Relaxed structures from a DFT study of these cases:
- Os (P63/mmc)
- pseudomorphic Os on Ir(110)

They can include metastable forms and reference structures, such as a clean host or a free molecule. Learned potentials proposed many of the starting structures, and made any amorphous part.

Whole layers (Ir11Os, net moment 0.2 μB), relaxed in r2SCAN+rVV10 with the first 3 atoms held:
12
Lattice="2.7111 0 0 0 3.834 0 0 0 35.6" pbc="T T F"
Ir 0 0 2
Ir 1.355 1.917 3.355
Ir 0 0 4.711
Ir 1.355 1.917 6.069
Ir 0 0 7.406
Ir 1.355 1.917 8.751
Ir 0 0 10.123
Ir 1.355 1.917 11.492
Ir 0 0 12.826
Ir 1.355 1.917 14.167
Ir 0 0 15.676
Os 1.355 1.917 16.747

Whole layers (Ir11Os), relaxed in PBEsol with the first 3 atoms held:
12
Lattice="2.7085 0 0 0 3.8304 0 0 0 35.5665" pbc="T T F"
Ir 0 0 1.998
Ir 1.354 1.915 3.352
Ir 0 0 4.707
Ir 1.354 1.915 6.059
Ir 0 0 7.396
Ir 1.354 1.915 8.742
Ir 0 0 10.111
Ir 1.354 1.915 11.478
Ir 0 0 12.813
Ir 1.354 1.915 14.15
Ir 0 0 15.66
Os 1.354 1.915 16.726

Whole layers (Ir11Os), relaxed in rev-vdW-DF2 with the first 3 atoms held:
12
Lattice="2.7288 0 0 0 3.8591 0 0 0 35.8332" pbc="T T F"
Ir 0 0 2.013
Ir 1.364 1.93 3.377
Ir 0 0 4.742
Ir 1.364 1.93 6.106
Ir 0 0 7.452
Ir 1.364 1.93 8.809
Ir 0 0 10.186
Ir 1.364 1.93 11.566
Ir 0 0 12.909
Ir 1.364 1.93 14.256
Ir 0 0 15.786
Os 1.364 1.93 16.853

Whole layers (Ir11Os), relaxed in RPBE with the first 3 atoms held:
12
Lattice="2.7481 0 0 0 3.8864 0 0 0 36.0866" pbc="T T F"
Ir 0 0 2.027
Ir 1.374 1.943 3.401
Ir 0 0 4.775
Ir 1.374 1.943 6.151
Ir 0 0 7.504
Ir 1.374 1.943 8.869
Ir 0 0 10.258
Ir 1.374 1.943 11.649
Ir 0 0 12.998
Ir 1.374 1.943 14.356
Ir 0 0 15.909
Os 1.374 1.943 16.966

Whole layers (Ir11Os2, net moment 0.1 μB), relaxed in r2SCAN+rVV10 with the first 3 atoms held:
13
Lattice="2.7111 0 0 0 3.834 0 0 0 35.6" pbc="T T F"
Ir 0 0 2
Ir 1.355 1.917 3.355
Ir 0 0 4.711
Ir 1.355 1.917 6.07
Ir 2.71 0 7.388
Ir 1.354 1.917 8.767
Ir 2.709 0 10.107
Ir 1.353 1.917 11.469
Ir 2.708 0 12.854
Ir 1.353 1.917 14.186
Ir 2.708 0 15.53
Os 1.353 1.917 16.993
Os 2.709 0 18.099

Whole layers (Ir11Os2), relaxed in PBEsol with the first 3 atoms held:
13
Lattice="2.7085 0 0 0 3.8304 0 0 0 35.5665" pbc="T T F"
Ir 0 0 1.998
Ir 1.354 1.915 3.352
Ir 0 0 4.707
Ir 1.354 1.915 6.061
Ir 0 0 7.381
Ir 1.354 1.915 8.756
Ir 2.708 0 10.096
Ir 1.354 1.915 11.457
Ir 2.708 0 12.838
Ir 1.354 1.915 14.171
Ir 0 0 15.514
Os 1.355 1.915 16.969
Os 0.001 0 18.078

Whole layers (Ir11Os2), relaxed in rev-vdW-DF2 with the first 3 atoms held:
13
Lattice="2.7288 0 0 0 3.8591 0 0 0 35.8332" pbc="T T F"
Ir 0 0 2.013
Ir 1.364 1.93 3.377
Ir 0 0 4.742
Ir 1.365 1.93 6.109
Ir 0 0 7.437
Ir 1.365 1.93 8.824
Ir 0 0 10.173
Ir 1.365 1.93 11.544
Ir 0 0 12.937
Ir 1.365 1.93 14.278
Ir 0.001 0 15.632
Os 1.366 1.93 17.102
Os 0.001 0 18.214

Whole layers (Ir11Os2), relaxed in RPBE with the first 3 atoms held:
13
Lattice="2.7481 0 0 0 3.8864 0 0 0 36.0866" pbc="T T F"
Ir 0 0 2.027
Ir 1.374 1.943 3.401
Ir 0 0 4.775
Ir 1.374 1.943 6.153
Ir 0.001 0 7.488
Ir 1.376 1.943 8.886
Ir 0.003 0 10.244
Ir 1.378 1.943 11.625
Ir 0.005 0 13.029
Ir 1.379 1.943 14.378
Ir 0.004 0 15.741
Os 1.377 1.943 17.229
Os 0.002 0 18.336

Whole layers (Ir11Os2), relaxed in r2SCAN+rVV10 with the first 3 atoms held:
13
Lattice="2.7111 0 0 0 3.834 0 0 0 35.6" pbc="T T F"
Ir 0 0 2
Ir 1.355 1.917 3.355
Ir 0 0 4.711
Ir 1.356 1.917 6.071
Ir 0.001 0 7.389
Ir 1.356 1.917 8.768
Ir 0.001 0 10.108
Ir 1.356 1.917 11.471
Ir 0.001 0 12.855
Ir 1.357 1.917 14.188
Ir 0.001 0 15.532
Os 1.357 1.917 16.995
Os 0.001 0 18.101

Whole layers (Ir11Os2), relaxed in r2SCAN+rVV10 with the first 3 atoms held:
13
Lattice="2.7111 0 0 0 3.834 0 0 0 35.6" pbc="T T F"
Ir 0 0 2
Ir 1.355 1.917 3.355
Ir 0 0 4.711
Ir 1.355 1.917 6.076
Ir 0 0 7.392
Ir 1.355 1.917 8.768
Ir 0 0 10.126
Ir 1.355 1.917 11.463
Ir 0 0 12.844
Ir 1.355 1.917 14.177
Ir 0 0 15.526
Os 1.355 1.917 16.925
Os 1.355 0 18.311

Whole layers (Ir11Os2, net moment 0.2 μB), relaxed in r2SCAN+rVV10 with the first 3 atoms held:
13
Lattice="2.7111 0 0 0 3.834 0 0 0 35.6" pbc="T T F"
Ir 0 0 2
Ir 1.355 1.917 3.355
Ir 0 0 4.711
Ir 1.355 1.917 6.077
Ir 0 0 7.39
Ir 1.355 1.917 8.777
Ir 0 0 10.117
Ir 1.355 1.917 11.466
Ir 0 0 12.838
Ir 1.355 1.917 14.187
Ir 0 0 15.47
Os 0 1.917 17.206
Os 1.355 0 18.155

Whole layers (Ir11Os2), relaxed in r2SCAN+rVV10 with the first 3 atoms held:
13
Lattice="2.7111 0 0 0 3.834 0 0 0 35.6" pbc="T T F"
Ir 0 0 2
Ir 1.355 1.917 3.355
Ir 0 0 4.711
Ir 1.355 1.917 6.078
Ir 0 0 7.391
Ir 1.355 1.917 8.778
Ir 0 0 10.119
Ir 1.355 1.917 11.467
Ir 0 0 12.831
Ir 1.355 1.917 14.189
Ir 0 0 15.458
Os 0 1.917 17.275
Os 0 0 18.59

Whole layers (Ir11Os3), relaxed in PBEsol with the first 3 atoms held:
14
Lattice="2.7085 0 0 0 3.8304 0 0 0 35.5665" pbc="T T F"
Ir 0 0 1.998
Ir 1.354 1.915 3.352
Ir 0 0 4.707
Ir 1.355 1.915 6.065
Ir 0.001 0 7.384
Ir 1.356 1.915 8.752
Ir 0.002 0 10.108
Ir 1.357 1.915 11.448
Ir 0.003 0 12.827
Ir 1.358 1.915 14.18
Ir 0.005 0 15.553
Os 1.36 1.915 16.873
Os 0.006 0 18.296
Os 1.361 1.915 19.417

Whole layers (Ir11Os3), relaxed in rev-vdW-DF2 with the first 3 atoms held:
14
Lattice="2.7288 0 0 0 3.8591 0 0 0 35.8332" pbc="T T F"
Ir 0 0 2.013
Ir 1.364 1.93 3.377
Ir 0 0 4.742
Ir 1.364 1.93 6.114
Ir 2.728 0 7.439
Ir 1.364 1.93 8.818
Ir 2.728 0 10.185
Ir 1.363 1.93 11.534
Ir 2.728 0 12.924
Ir 1.363 1.93 14.289
Ir 2.727 0 15.671
Os 1.363 1.93 16.999
Os 2.727 0 18.434
Os 1.362 1.93 19.559

Whole layers (Ir11Os3), relaxed in RPBE with the first 3 atoms held:
14
Lattice="2.7481 0 0 0 3.8864 0 0 0 36.0866" pbc="T T F"
Ir 0 0 2.027
Ir 1.374 1.943 3.401
Ir 0 0 4.775
Ir 1.374 1.943 6.159
Ir 2.748 0 7.491
Ir 1.373 1.943 8.881
Ir 2.748 0 10.258
Ir 1.373 1.943 11.615
Ir 2.748 0 13.017
Ir 1.374 1.943 14.391
Ir 2.748 0 15.784
Os 1.373 1.943 17.118
Os 0 0 18.569
Os 1.374 1.943 19.69

Whole layers (Ir11Os3), relaxed in r2SCAN+rVV10 with the first 3 atoms held:
14
Lattice="2.7111 0 0 0 3.834 0 0 0 35.6" pbc="T T F"
Ir 0 0 2
Ir 1.355 1.917 3.355
Ir 0 0 4.711
Ir 1.355 1.917 6.074
Ir 0 0 7.398
Ir 1.355 1.917 8.756
Ir 0 0 10.134
Ir 1.355 1.917 11.468
Ir 0 0 12.839
Ir 1.355 1.917 14.187
Ir 0 0 15.581
Os 1.355 1.917 16.805
Os 1.355 0 18.611
Os 1.355 1.917 19.923

Whole layers (Ir11Os3), relaxed in r2SCAN+rVV10 with the first 3 atoms held:
14
Lattice="2.7111 0 0 0 3.834 0 0 0 35.6" pbc="T T F"
Ir 0 0 2
Ir 1.355 1.917 3.355
Ir 0 0 4.711
Ir 1.353 1.917 6.076
Ir 2.708 0 7.392
Ir 1.351 1.917 8.762
Ir 2.706 0 10.122
Ir 1.349 1.917 11.461
Ir 2.703 0 12.842
Ir 1.347 1.917 14.197
Ir 2.702 0 15.571
Os 1.346 1.917 16.89
Os 2.702 0 18.322
Os 1.347 1.917 19.436

Whole layers (Ir11Os3, net moment 1.2 μB), relaxed in r2SCAN+rVV10 with the first 3 atoms held:
14
Lattice="2.7111 0 0 0 3.834 0 0 0 35.6" pbc="T T F"
Ir 0 0 2
Ir 1.355 1.917 3.355
Ir 0 0 4.711
Ir 1.355 1.917 6.076
Ir 0 0 7.392
Ir 1.355 1.917 8.776
Ir 0 0 10.115
Ir 1.355 1.917 11.472
Ir 0 0 12.826
Ir 1.355 1.917 14.2
Ir 0 0 15.464
Os 0 1.917 17.154
Os 1.355 0 18.161
Os 1.355 1.917 19.637

Whole layers (Ir11Os3, net moment 1.1 μB), relaxed in r2SCAN+rVV10 with the first 3 atoms held:
14
Lattice="2.7111 0 0 0 3.834 0 0 0 35.6" pbc="T T F"
Ir 0 0 2
Ir 1.355 1.917 3.355
Ir 0 0 4.711
Ir 1.355 1.917 6.075
Ir 0 0 7.39
Ir 1.355 1.917 8.775
Ir 0 0 10.114
Ir 1.355 1.917 11.476
Ir 0 0 12.822
Ir 1.355 1.917 14.216
Ir 0 0 15.453
Os 0 1.917 17.065
Os 0 0 18.711
Os 1.355 1.917 19.572

Whole layers (Ir11Os3, net moment 1.2 μB), relaxed in r2SCAN+rVV10 with the first 3 atoms held:
14
Lattice="2.7111 0 0 0 3.834 0 0 0 35.6" pbc="T T F"
Ir 0 0 2
Ir 1.355 1.917 3.355
Ir 0 0 4.711
Ir 1.355 1.917 6.076
Ir 0 0 7.394
Ir 1.355 1.917 8.776
Ir 0 0 10.113
Ir 1.355 1.917 11.477
Ir 0 0 12.82
Ir 1.355 1.917 14.202
Ir 0 0 15.493
Os 0 1.917 17.03
Os 0 0 18.889
Os 0 1.917 20.186

Whole layers (Ir11Os), relaxed in r2SCAN+rVV10 with the first 3 atoms held:
12
Lattice="2.7111 0 0 0 3.834 0 0 0 35.6" pbc="T T F"
Ir 0 0 2
Ir 1.355 1.917 3.355
Ir 0 0 4.711
Ir 1.355 1.917 6.069
Ir 0 0 7.397
Ir 1.355 1.917 8.757
Ir 0 0 10.123
Ir 1.355 1.917 11.494
Ir 0 0 12.828
Ir 1.355 1.917 14.184
Os 0 0 15.558
Ir 1.355 1.917 16.762

Whole layers (Ir11Os), relaxed in PBEsol with the first 3 atoms held:
12
Lattice="2.7085 0 0 0 3.8304 0 0 0 35.5665" pbc="T T F"
Ir 0 0 1.998
Ir 1.354 1.915 3.352
Ir 0 0 4.707
Ir 1.354 1.915 6.06
Ir 0 0 7.389
Ir 1.354 1.915 8.749
Ir 0 0 10.111
Ir 1.354 1.915 11.481
Ir 0 0 12.817
Ir 1.354 1.915 14.164
Os 0 0 15.547
Ir 1.354 1.915 16.742

Whole layers (Ir11Os), relaxed in rev-vdW-DF2 with the first 3 atoms held:
12
Lattice="2.7288 0 0 0 3.8591 0 0 0 35.8332" pbc="T T F"
Ir 0 0 2.013
Ir 1.364 1.93 3.377
Ir 0 0 4.742
Ir 1.364 1.93 6.107
Ir 0 0 7.445
Ir 1.364 1.93 8.817
Ir 0 0 10.188
Ir 1.364 1.93 11.569
Ir 0 0 12.914
Ir 1.364 1.93 14.273
Os 0 0 15.662
Ir 1.364 1.93 16.871

Whole layers (Ir11Os), relaxed in RPBE with the first 3 atoms held:
12
Lattice="2.7481 0 0 0 3.8864 0 0 0 36.0866" pbc="T T F"
Ir 0 0 2.027
Ir 1.374 1.943 3.401
Ir 0 0 4.775
Ir 1.374 1.943 6.153
Ir 0.001 0 7.497
Ir 1.375 1.943 8.879
Ir 0.001 0 10.261
Ir 1.375 1.943 11.652
Ir 0.002 0 13.005
Ir 1.376 1.943 14.376
Os 0.003 0 15.773
Ir 1.378 1.943 16.986
